Relaxed point defects in Hg4CdS5 (P3m1)

Each is one defect in a periodic cell, named by the atoms that it adds and removes. Nearby atoms may have rearranged, and its site needn't be the most stable one. Unless it was free, the lattice is the bulk crystal's, which may come from another functional.

S in place of one Cd atom (Cd17Hg72S91, charge +2), relaxed in r2SCAN+rVV10:
180
Lattice="12.496 0 0 6.248 10.8219 0 0 0 33.9456" pbc="T T T"
S 6.258 6.005 0.843
S 16.584 9.597 0.82
S 4.209 2.341 0.869
S 8.325 2.326 0.875
S 14.543 6.046 0.888
S 10.468 6.05 0.907
S 8.406 9.625 0.85
S 12.493 9.608 0.87
S 12.408 2.142 1.247
S 12.434 2.128 3.218
Cd 16.501 9.617 3.332
Cd 4.193 2.408 3.425
Cd 8.236 2.367 3.423
Cd 6.218 6.026 3.384
Cd 14.583 6.008 3.449
Cd 8.368 9.637 3.368
Cd 12.429 9.575 3.415
Cd 10.363 5.982 3.453
S 12.405 0.206 4.035
S 4.144 0.012 4.227
S 2.146 3.61 4.173
S 6.234 3.65 4.232
S 10.316 3.553 4.171
S 12.468 7.18 4.196
S 8.285 7.265 4.199
S 16.668 7.273 4.203
S 14.5 10.803 4.231
Hg 10.46 3.64 6.697
Hg 2.235 3.708 6.672
Hg 4.252 0.075 6.801
Hg 8.345 0.068 6.805
Hg 6.314 3.653 6.804
Hg 8.385 7.227 6.775
Hg 4.239 7.25 6.777
Hg 12.553 7.251 6.756
Hg 12.557 0.164 7.205
S 4.207 2.447 7.639
S 8.384 2.447 7.626
S 12.568 2.586 7.629
S 6.287 6.049 7.627
S 10.451 6.027 7.591
S 14.626 6.064 7.611
S 8.375 9.645 7.569
S 12.527 9.63 7.623
S 16.7 9.672 7.57
Cd 10.395 5.997 10.149
Cd 4.151 2.399 10.192
Cd 8.317 2.395 10.182
Cd 12.485 2.445 10.201
Cd 6.235 6.006 10.183
Cd 14.571 6.005 10.165
Cd 8.33 9.604 10.151
Cd 12.478 9.601 10.178
Cd 16.638 9.613 10.153
S 12.49 0.011 10.903
S 8.326 7.213 10.939
S 12.483 7.198 10.937
S 16.653 7.221 10.943
S 10.402 10.815 10.946
S 14.567 10.812 10.944
S 2.087 3.616 10.97
S 6.242 3.605 10.953
S 10.392 3.611 10.963
Hg 0.081 0.072 13.478
Hg 4.246 0.061 13.514
Hg 8.408 0.065 13.512
Hg 2.175 3.682 13.537
Hg 6.334 3.673 13.517
Hg 10.493 3.684 13.53
Hg 4.243 7.283 13.511
Hg 8.414 7.28 13.505
Hg 12.574 7.271 13.497
S 12.557 2.452 14.342
S 6.306 6.064 14.347
S 8.38 9.67 14.338
S 12.554 9.66 14.346
S 16.727 9.675 14.339
S 4.231 2.448 14.356
S 8.392 2.451 14.355
S 10.47 6.069 14.36
S 14.636 6.071 14.358
Hg 4.091 2.341 16.907
Hg 8.248 2.342 16.904
Hg 12.42 2.341 16.891
Hg 6.169 5.955 16.895
Hg 10.332 5.953 16.911
Hg 14.5 5.957 16.909
Hg 8.25 9.562 16.886
Hg 12.418 9.556 16.894
Hg 16.585 9.565 16.887
S 6.197 3.573 17.748
S 10.365 3.564 17.74
S 14.528 3.568 17.742
S 8.276 7.181 17.744
S 16.612 7.182 17.743
S 10.362 10.777 17.745
S 14.528 10.778 17.745
S 18.694 10.782 17.743
S 12.443 7.176 17.751
Hg 0.084 0.063 20.283
Hg 4.25 0.061 20.285
Hg 8.415 0.06 20.285
Hg 2.168 3.671 20.281
Hg 6.335 3.672 20.29
Hg 10.497 3.67 20.279
Hg 4.248 7.282 20.282
Hg 8.416 7.281 20.285
Hg 12.579 7.278 20.292
S 4.221 2.446 21.143
S 8.388 2.445 21.144
S 12.552 2.447 21.14
S 6.302 6.057 21.141
S 10.466 6.051 21.144
S 14.636 6.053 21.144
S 8.384 9.663 21.147
S 12.551 9.661 21.149
S 16.718 9.663 21.149
Hg 4.067 2.328 23.673
Hg 8.239 2.329 23.675
Hg 12.4 2.326 23.665
Hg 6.152 5.939 23.669
Hg 10.316 5.931 23.675
Hg 14.49 5.932 23.675
Hg 8.232 9.547 23.678
Hg 12.402 9.546 23.683
Hg 16.568 9.544 23.68
S 6.184 3.556 24.54
S 14.51 3.551 24.549
S 8.266 7.162 24.543
S 12.432 7.157 24.537
S 16.599 7.162 24.549
S 10.347 10.77 24.546
S 14.516 10.771 24.548
S 10.354 3.551 24.551
S 18.679 10.774 24.556
Hg 0.087 0.075 27.076
Hg 4.245 0.065 27.07
Hg 8.422 0.061 27.073
Hg 2.176 3.668 27.066
Hg 6.345 3.68 27.056
Hg 10.51 3.664 27.07
Hg 4.264 7.276 27.071
Hg 8.411 7.272 27.064
Hg 12.582 7.267 27.057
S 4.226 2.447 27.947
S 8.39 2.446 27.95
S 14.634 6.048 27.945
S 12.549 9.652 27.925
S 12.556 2.448 27.993
S 6.305 6.047 27.969
S 10.465 6.045 27.952
S 8.379 9.653 27.953
S 16.721 9.657 27.956
Hg 12.385 9.517 30.435
Hg 4.068 2.341 30.458
Hg 8.212 2.341 30.457
Hg 12.399 2.3 30.494
Hg 6.152 5.919 30.486
Hg 10.292 5.918 30.458
Hg 14.485 5.912 30.454
Hg 8.217 9.5 30.46
Hg 16.56 9.498 30.465
S 12.424 7.139 31.329
S 10.335 10.762 31.309
S 14.504 10.76 31.301
S 6.177 3.543 31.396
S 10.359 3.533 31.4
S 14.506 3.54 31.422
S 8.263 7.142 31.397
S 16.589 7.135 31.378
S 18.672 10.755 31.387
Hg 4.268 0.003 33.79
Hg 2.506 3.839 33.838
Hg 12.537 7.277 33.817
Hg 14.532 10.807 33.791
Hg 6.301 3.611 33.928
Hg 10.078 3.827 33.857
Hg 4.185 7.195 33.906
Hg 8.376 7.215 33.927
Hg 6.265 10.477 33.866

S in place of one Cd atom (Cd17Hg72S91, charge +1, atomic moments summing to 0.7 μB), loosely relaxed in r2SCAN+rVV10:
180
Lattice="12.496 0 0 6.248 10.8219 0 0 0 33.9456" pbc="T T T"
Hg 6.313 3.605 0.017
Hg 10.318 3.626 0.082
S 8.43 9.532 0.789
S 16.569 9.535 0.765
S 12.496 2.053 0.876
S 4.217 2.328 0.908
S 8.323 2.316 0.909
S 6.25 5.996 0.857
S 10.485 5.976 0.907
S 14.52 5.983 0.909
S 12.498 9.599 0.869
S 12.514 2.021 2.917
Cd 8.394 9.654 3.312
Cd 16.479 9.664 3.279
Cd 6.211 6.044 3.397
Cd 12.437 9.66 3.411
Cd 4.109 2.49 3.459
Cd 8.287 2.46 3.463
Cd 10.355 6.038 3.459
Cd 14.582 6.06 3.471
S 12.438 0.186 3.821
S 8.265 0.048 4.227
S 4.131 0.068 4.212
S 10.356 3.649 4.164
S 6.213 3.668 4.231
S 14.572 3.692 4.212
S 8.27 7.307 4.189
S 12.464 7.262 4.184
S 16.673 7.333 4.186
Hg 10.436 3.694 6.631
Hg 2.265 3.769 6.674
Hg 8.379 7.221 6.747
Hg 4.228 7.261 6.748
Hg 12.536 7.275 6.724
Hg 4.23 0.095 6.774
Hg 8.341 0.107 6.794
Hg 6.305 3.647 6.787
Hg 12.557 0.228 7.174
S 8.348 9.661 7.541
S 16.711 9.702 7.533
S 8.384 2.478 7.64
S 12.553 2.637 7.611
S 6.273 6.057 7.616
S 10.445 6.067 7.612
S 14.614 6.123 7.631
S 12.518 9.664 7.611
S 4.196 2.458 7.656
Cd 8.331 9.628 10.122
Cd 16.644 9.641 10.113
Cd 4.146 2.418 10.198
Cd 8.311 2.418 10.181
Cd 12.475 2.49 10.169
Cd 6.231 6.03 10.165
Cd 10.39 6.027 10.154
Cd 14.568 6.04 10.172
Cd 12.478 9.628 10.158
S 4.152 0.01 10.949
S 8.325 0.009 10.939
S 12.493 0.048 10.881
S 8.317 7.244 10.942
S 12.478 7.231 10.948
S 16.658 7.258 10.942
S 6.237 3.632 10.96
S 10.385 3.64 10.974
S 14.576 3.647 10.972
Hg 0.077 0.082 13.455
Hg 4.244 0.067 13.517
Hg 8.41 0.074 13.505
Hg 2.171 3.693 13.535
Hg 6.335 3.684 13.52
Hg 10.493 3.692 13.535
Hg 4.25 7.296 13.51
Hg 8.413 7.288 13.507
Hg 12.574 7.286 13.503
S 12.557 2.457 14.346
S 8.372 9.683 14.341
S 16.728 9.689 14.344
S 4.228 2.458 14.359
S 8.39 2.458 14.361
S 6.305 6.075 14.357
S 10.469 6.081 14.368
S 14.638 6.085 14.363
S 12.555 9.675 14.356
Hg 4.088 2.345 16.909
Hg 8.247 2.344 16.91
Hg 12.421 2.343 16.893
Hg 6.167 5.958 16.906
Hg 10.332 5.959 16.919
Hg 14.501 5.963 16.912
Hg 8.249 9.568 16.888
Hg 12.419 9.562 16.904
Hg 16.587 9.57 16.891
S 10.367 3.57 17.745
S 14.528 3.576 17.747
S 6.198 3.576 17.754
S 8.276 7.189 17.752
S 12.445 7.183 17.76
S 16.612 7.19 17.753
S 10.362 10.784 17.753
S 14.531 10.784 17.755
S 18.696 10.789 17.755
Hg 0.086 0.058 20.296
Hg 4.251 0.056 20.296
Hg 8.418 0.057 20.296
Hg 2.17 3.667 20.288
Hg 6.336 3.671 20.296
Hg 10.502 3.667 20.285
Hg 4.252 7.281 20.294
Hg 8.414 7.281 20.294
Hg 12.58 7.278 20.301
S 4.221 2.442 21.148
S 8.389 2.443 21.148
S 12.553 2.443 21.149
S 10.466 6.049 21.144
S 14.636 6.049 21.148
S 6.303 6.053 21.152
S 8.385 9.659 21.161
S 12.552 9.659 21.16
S 16.718 9.659 21.161
Hg 4.067 2.325 23.681
Hg 8.234 2.322 23.68
Hg 12.398 2.316 23.679
Hg 6.152 5.933 23.687
Hg 10.32 5.93 23.677
Hg 14.484 5.928 23.681
Hg 8.236 9.539 23.699
Hg 12.403 9.541 23.699
Hg 16.566 9.539 23.697
S 10.352 3.55 24.549
S 6.185 3.549 24.551
S 14.511 3.547 24.551
S 8.271 7.153 24.553
S 12.433 7.154 24.552
S 16.595 7.154 24.555
S 10.351 10.77 24.556
S 14.517 10.77 24.562
S 18.681 10.766 24.564
Hg 0.08 0.035 27.1
Hg 4.248 0.056 27.09
Hg 8.415 0.057 27.098
Hg 10.509 3.647 27.073
Hg 2.178 3.654 27.075
Hg 6.345 3.653 27.079
Hg 4.244 7.246 27.087
Hg 8.428 7.234 27.085
Hg 12.575 7.24 27.083
S 8.388 9.625 27.938
S 12.546 9.631 27.93
S 4.221 2.435 27.972
S 8.392 2.437 27.979
S 12.556 2.422 27.977
S 6.299 6.03 27.965
S 10.468 6.014 27.989
S 14.624 6.021 27.977
S 16.706 9.63 27.954
Hg 4.055 2.338 30.494
Hg 8.236 2.345 30.506
Hg 12.358 2.282 30.481
Hg 6.155 5.881 30.487
Hg 10.322 5.859 30.516
Hg 14.467 5.863 30.5
Hg 8.258 9.461 30.459
Hg 12.387 9.504 30.45
Hg 16.535 9.458 30.479
S 6.182 10.7 31.306
S 14.503 10.749 31.307
S 10.343 10.75 31.319
S 6.178 3.521 31.421
S 14.476 3.496 31.449
S 8.27 7.103 31.378
S 12.427 7.135 31.356
S 16.587 7.093 31.37
S 10.372 3.502 31.481
Hg 4.262 0.005 33.816
Hg 8.284 0.002 33.811
Hg 6.272 10.337 33.787
Hg 2.376 3.707 33.915
Hg 4.14 7.104 33.908
Hg 8.412 7.098 33.909
Hg 12.529 7.255 33.865

Hg in place of one S atom (Cd18Hg73S89, charge +2), relaxed in r2SCAN+rVV10:
180
Lattice="12.496 0 0 6.248 10.8219 0 0 0 33.9456" pbc="T T T"
Hg 6.298 3.645 0.03
Hg 4.259 0.06 0.079
Hg 8.34 0.067 0.06
Hg 2.174 3.673 0.077
Hg 10.416 3.677 0.056
Hg 4.221 7.202 0.055
Hg 8.382 7.198 0.055
Hg 0.046 0.038 0.563
S 4.2 2.43 0.889
S 8.349 2.433 0.886
S 12.514 2.485 0.866
S 6.277 6.021 0.885
S 10.463 6.048 0.881
S 14.587 6.054 0.873
S 8.4 9.604 0.864
S 12.53 9.613 0.872
S 16.65 9.615 0.858
Cd 8.289 2.381 3.449
Cd 6.211 5.977 3.448
Cd 10.38 5.987 3.441
Cd 14.539 5.99 3.436
Cd 12.461 9.585 3.436
Cd 4.132 2.379 3.453
Cd 12.456 2.412 3.463
Cd 8.319 9.572 3.461
Cd 16.604 9.58 3.457
S 6.215 3.583 4.212
S 10.371 3.59 4.21
S 14.553 3.591 4.204
S 8.299 7.179 4.209
S 12.465 7.19 4.206
S 16.63 7.184 4.203
S 10.39 10.799 4.202
S 14.541 10.801 4.202
S 18.715 10.802 4.158
Hg 0.047 0.036 6.752
Hg 4.216 0.037 6.781
Hg 8.375 0.036 6.781
Hg 2.134 3.648 6.784
Hg 6.298 3.645 6.786
Hg 10.458 3.649 6.788
Hg 4.21 7.247 6.781
Hg 8.38 7.246 6.787
Hg 12.544 7.253 6.777
S 4.193 2.426 7.602
S 8.358 2.424 7.604
S 12.524 2.421 7.588
S 6.274 6.034 7.605
S 10.444 6.036 7.608
S 14.604 6.035 7.605
S 8.354 9.643 7.589
S 12.523 9.64 7.604
S 16.692 9.642 7.589
Cd 12.463 2.377 10.139
Cd 8.295 9.594 10.139
Cd 16.63 9.594 10.139
Cd 4.134 2.379 10.15
Cd 8.297 2.379 10.153
Cd 6.215 5.984 10.153
Cd 10.38 5.985 10.157
Cd 14.545 5.986 10.153
Cd 12.464 9.593 10.152
S 6.22 3.585 10.934
S 10.388 3.582 10.929
S 14.549 3.583 10.927
S 8.301 7.196 10.929
S 12.469 7.193 10.933
S 16.634 7.196 10.927
S 10.384 10.799 10.927
S 14.554 10.798 10.928
S 18.716 10.8 10.926
Hg 0.077 0.064 13.476
Hg 4.243 0.06 13.478
Hg 8.408 0.061 13.479
Hg 2.16 3.667 13.479
Hg 6.328 3.67 13.487
Hg 10.493 3.669 13.481
Hg 4.242 7.279 13.478
Hg 8.406 7.278 13.48
Hg 12.574 7.274 13.484
S 4.219 2.447 14.332
S 8.386 2.446 14.334
S 12.549 2.447 14.335
S 6.299 6.057 14.334
S 10.464 6.055 14.334
S 14.633 6.054 14.333
S 8.382 9.664 14.333
S 12.549 9.662 14.333
S 16.716 9.663 14.332
Hg 4.08 2.335 16.868
Hg 8.242 2.337 16.87
Hg 12.409 2.335 16.871
Hg 6.16 5.946 16.87
Hg 10.325 5.941 16.87
Hg 14.494 5.942 16.868
Hg 8.242 9.55 16.868
Hg 12.409 9.552 16.869
Hg 16.571 9.552 16.867
S 6.189 3.563 17.73
S 10.356 3.56 17.733
S 14.521 3.56 17.733
S 8.273 7.169 17.734
S 12.439 7.168 17.727
S 16.602 7.171 17.734
S 10.354 10.775 17.733
S 14.52 10.776 17.735
S 18.684 10.774 17.733
Hg 12.586 7.282 20.249
Hg 0.092 0.07 20.254
Hg 4.255 0.068 20.257
Hg 8.425 0.066 20.258
Hg 2.171 3.675 20.256
Hg 6.338 3.678 20.255
Hg 10.505 3.675 20.257
Hg 4.252 7.288 20.257
Hg 8.423 7.285 20.258
S 4.224 2.45 21.131
S 8.389 2.449 21.129
S 12.555 2.447 21.143
S 6.305 6.06 21.128
S 10.475 6.057 21.133
S 14.635 6.057 21.133
S 8.387 9.666 21.143
S 12.556 9.662 21.131
S 16.725 9.667 21.145
Hg 4.072 2.329 23.643
Hg 8.23 2.329 23.641
Hg 6.15 5.93 23.639
Hg 10.326 5.938 23.645
Hg 14.471 5.935 23.644
Hg 12.396 9.532 23.641
Hg 12.399 2.311 23.653
Hg 8.222 9.549 23.653
Hg 16.562 9.539 23.656
S 6.183 3.554 24.537
S 10.35 3.553 24.529
S 14.513 3.553 24.536
S 8.267 7.161 24.528
S 16.595 7.157 24.535
S 10.349 10.768 24.534
S 14.51 10.769 24.535
S 12.433 7.163 24.562
S 18.676 10.766 24.586
Hg 4.315 0.061 27.026
Hg 8.381 0.063 27.036
Hg 2.202 3.724 27.027
Hg 6.334 3.67 27.045
Hg 10.469 3.704 27.027
Hg 4.236 7.248 27.038
Hg 8.428 7.237 27.027
Hg 0.08 0.056 27.09
Hg 12.591 7.286 27.069
S 4.213 2.438 27.93
S 8.388 2.44 27.94
S 12.552 2.457 27.922
S 6.3 6.054 27.941
S 8.399 9.651 27.93
S 10.472 6.054 27.99
S 14.63 6.058 28.01
S 16.695 9.646 27.966
S 12.554 9.653 28.014
Hg 4.128 2.362 30.425
Hg 8.197 2.362 30.431
Hg 12.413 2.854 30.358
Hg 6.165 5.889 30.431
Hg 8.688 9.293 30.358
Hg 16.2 9.33 30.365
Hg 10.34 5.946 30.513
Hg 14.524 5.922 30.544
Hg 12.409 9.598 30.553
S 4.105 0.007 31.443
S 8.28 0.003 31.425
S 2.076 3.535 31.444
S 6.19 3.56 31.42
S 10.3 3.553 31.441
S 4.153 7.141 31.424
S 8.242 7.121 31.44
S 12.454 7.18 31.366
Hg 18.69 10.782 31.407
Hg 12.545 7.252 33.905

Cd in place of one S atom (Cd19Hg72S89, charge +2), relaxed in r2SCAN+rVV10:
180
Lattice="12.496 0 0 6.248 10.8219 0 0 0 33.9456" pbc="T T T"
Hg 6.299 3.644 0.032
Hg 10.418 3.676 0.049
Hg 4.22 7.204 0.05
Hg 8.382 7.199 0.049
Hg 4.258 0.06 0.075
Hg 8.342 0.066 0.055
Hg 2.173 3.672 0.072
Hg 0.048 0.038 0.502
S 4.199 2.43 0.886
S 8.351 2.431 0.884
S 12.514 2.482 0.866
S 6.277 6.022 0.883
S 10.461 6.046 0.88
S 14.589 6.052 0.871
S 8.398 9.605 0.864
S 12.53 9.615 0.871
S 16.653 9.617 0.858
Cd 8.289 2.38 3.447
Cd 6.212 5.977 3.445
Cd 10.38 5.986 3.44
Cd 14.539 5.99 3.434
Cd 12.461 9.585 3.434
Cd 4.132 2.379 3.451
Cd 12.456 2.411 3.462
Cd 8.317 9.572 3.461
Cd 16.606 9.581 3.458
S 6.216 3.582 4.21
S 10.371 3.59 4.208
S 14.554 3.591 4.203
S 8.299 7.178 4.208
S 12.465 7.19 4.204
S 16.631 7.184 4.202
S 10.39 10.799 4.201
S 14.541 10.801 4.202
S 18.716 10.802 4.16
Hg 0.047 0.036 6.755
Hg 4.216 0.037 6.781
Hg 8.374 0.036 6.78
Hg 2.134 3.648 6.782
Hg 6.298 3.645 6.784
Hg 10.457 3.649 6.787
Hg 4.211 7.247 6.78
Hg 8.38 7.245 6.786
Hg 12.544 7.253 6.775
S 4.193 2.426 7.601
S 8.358 2.425 7.604
S 12.523 2.422 7.588
S 6.274 6.034 7.604
S 10.444 6.036 7.607
S 14.604 6.035 7.604
S 8.354 9.642 7.589
S 12.523 9.639 7.603
S 16.692 9.642 7.588
Cd 4.134 2.379 10.15
Cd 12.462 2.377 10.139
Cd 8.295 9.594 10.139
Cd 16.63 9.594 10.139
Cd 8.297 2.379 10.152
Cd 6.215 5.984 10.153
Cd 10.38 5.986 10.156
Cd 14.546 5.986 10.152
Cd 12.464 9.594 10.152
S 6.22 3.585 10.934
S 10.388 3.583 10.929
S 14.549 3.583 10.927
S 8.301 7.196 10.928
S 12.469 7.193 10.932
S 16.634 7.196 10.927
S 10.383 10.799 10.927
S 14.554 10.799 10.928
S 18.716 10.8 10.925
Hg 0.077 0.063 13.476
Hg 4.243 0.06 13.478
Hg 8.408 0.061 13.479
Hg 2.16 3.667 13.479
Hg 6.328 3.67 13.487
Hg 10.493 3.669 13.481
Hg 4.242 7.278 13.478
Hg 8.406 7.278 13.48
Hg 12.574 7.274 13.484
S 4.218 2.447 14.333
S 8.386 2.446 14.335
S 12.549 2.447 14.335
S 6.3 6.057 14.334
S 10.464 6.055 14.334
S 14.633 6.054 14.333
S 8.382 9.664 14.333
S 12.549 9.662 14.333
S 16.716 9.663 14.333
Hg 4.08 2.336 16.868
Hg 8.242 2.337 16.871
Hg 12.409 2.335 16.871
Hg 6.16 5.946 16.871
Hg 10.325 5.942 16.87
Hg 14.494 5.942 16.869
Hg 8.242 9.551 16.869
Hg 12.409 9.552 16.87
Hg 16.571 9.552 16.867
S 6.189 3.563 17.732
S 10.356 3.56 17.734
S 14.521 3.56 17.733
S 8.273 7.169 17.734
S 12.439 7.167 17.729
S 16.602 7.171 17.734
S 10.354 10.775 17.733
S 14.52 10.776 17.735
S 18.684 10.774 17.734
Hg 0.091 0.07 20.255
Hg 4.256 0.069 20.257
Hg 8.424 0.066 20.258
Hg 2.171 3.675 20.257
Hg 6.338 3.677 20.256
Hg 10.504 3.675 20.257
Hg 4.251 7.287 20.258
Hg 8.423 7.284 20.259
Hg 12.585 7.282 20.251
S 4.223 2.45 21.133
S 8.389 2.449 21.131
S 12.554 2.447 21.142
S 6.305 6.06 21.13
S 10.474 6.056 21.135
S 14.635 6.057 21.134
S 8.387 9.666 21.142
S 12.555 9.662 21.133
S 16.724 9.666 21.145
Hg 4.071 2.329 23.646
Hg 8.23 2.329 23.643
Hg 6.15 5.931 23.641
Hg 10.324 5.937 23.647
Hg 14.473 5.934 23.645
Hg 12.396 9.535 23.643
Hg 12.399 2.314 23.652
Hg 8.223 9.547 23.652
Hg 16.56 9.539 23.655
S 6.183 3.555 24.539
S 10.35 3.553 24.532
S 14.512 3.552 24.539
S 8.266 7.162 24.532
S 16.595 7.158 24.538
S 10.348 10.768 24.537
S 14.511 10.77 24.538
S 12.433 7.163 24.558
S 18.675 10.766 24.577
Hg 4.312 0.062 27.03
Hg 8.382 0.066 27.04
Hg 2.201 3.721 27.031
Hg 6.332 3.67 27.046
Hg 10.468 3.697 27.032
Hg 4.239 7.248 27.041
Hg 8.423 7.24 27.032
Hg 0.08 0.057 27.078
Hg 12.591 7.286 27.066
S 4.212 2.438 27.935
S 8.385 2.44 27.946
S 12.551 2.452 27.928
S 6.3 6.053 27.947
S 8.394 9.653 27.935
S 10.471 6.054 27.983
S 14.629 6.058 28.006
S 16.699 9.649 27.962
S 12.553 9.652 28.011
Hg 4.127 2.362 30.432
Hg 8.2 2.36 30.44
Hg 12.414 2.772 30.381
Hg 6.164 5.892 30.44
Hg 8.618 9.335 30.38
Hg 16.279 9.377 30.387
Hg 14.519 5.926 30.538
Hg 10.348 5.951 30.504
Hg 12.41 9.594 30.549
S 4.105 0.002 31.439
S 2.071 3.538 31.439
S 6.19 3.56 31.421
S 10.306 3.556 31.435
S 4.147 7.149 31.42
S 8.247 7.124 31.434
S 12.454 7.18 31.372
S 14.531 10.817 31.421
Cd 18.694 10.781 31.418
Hg 12.544 7.251 33.913
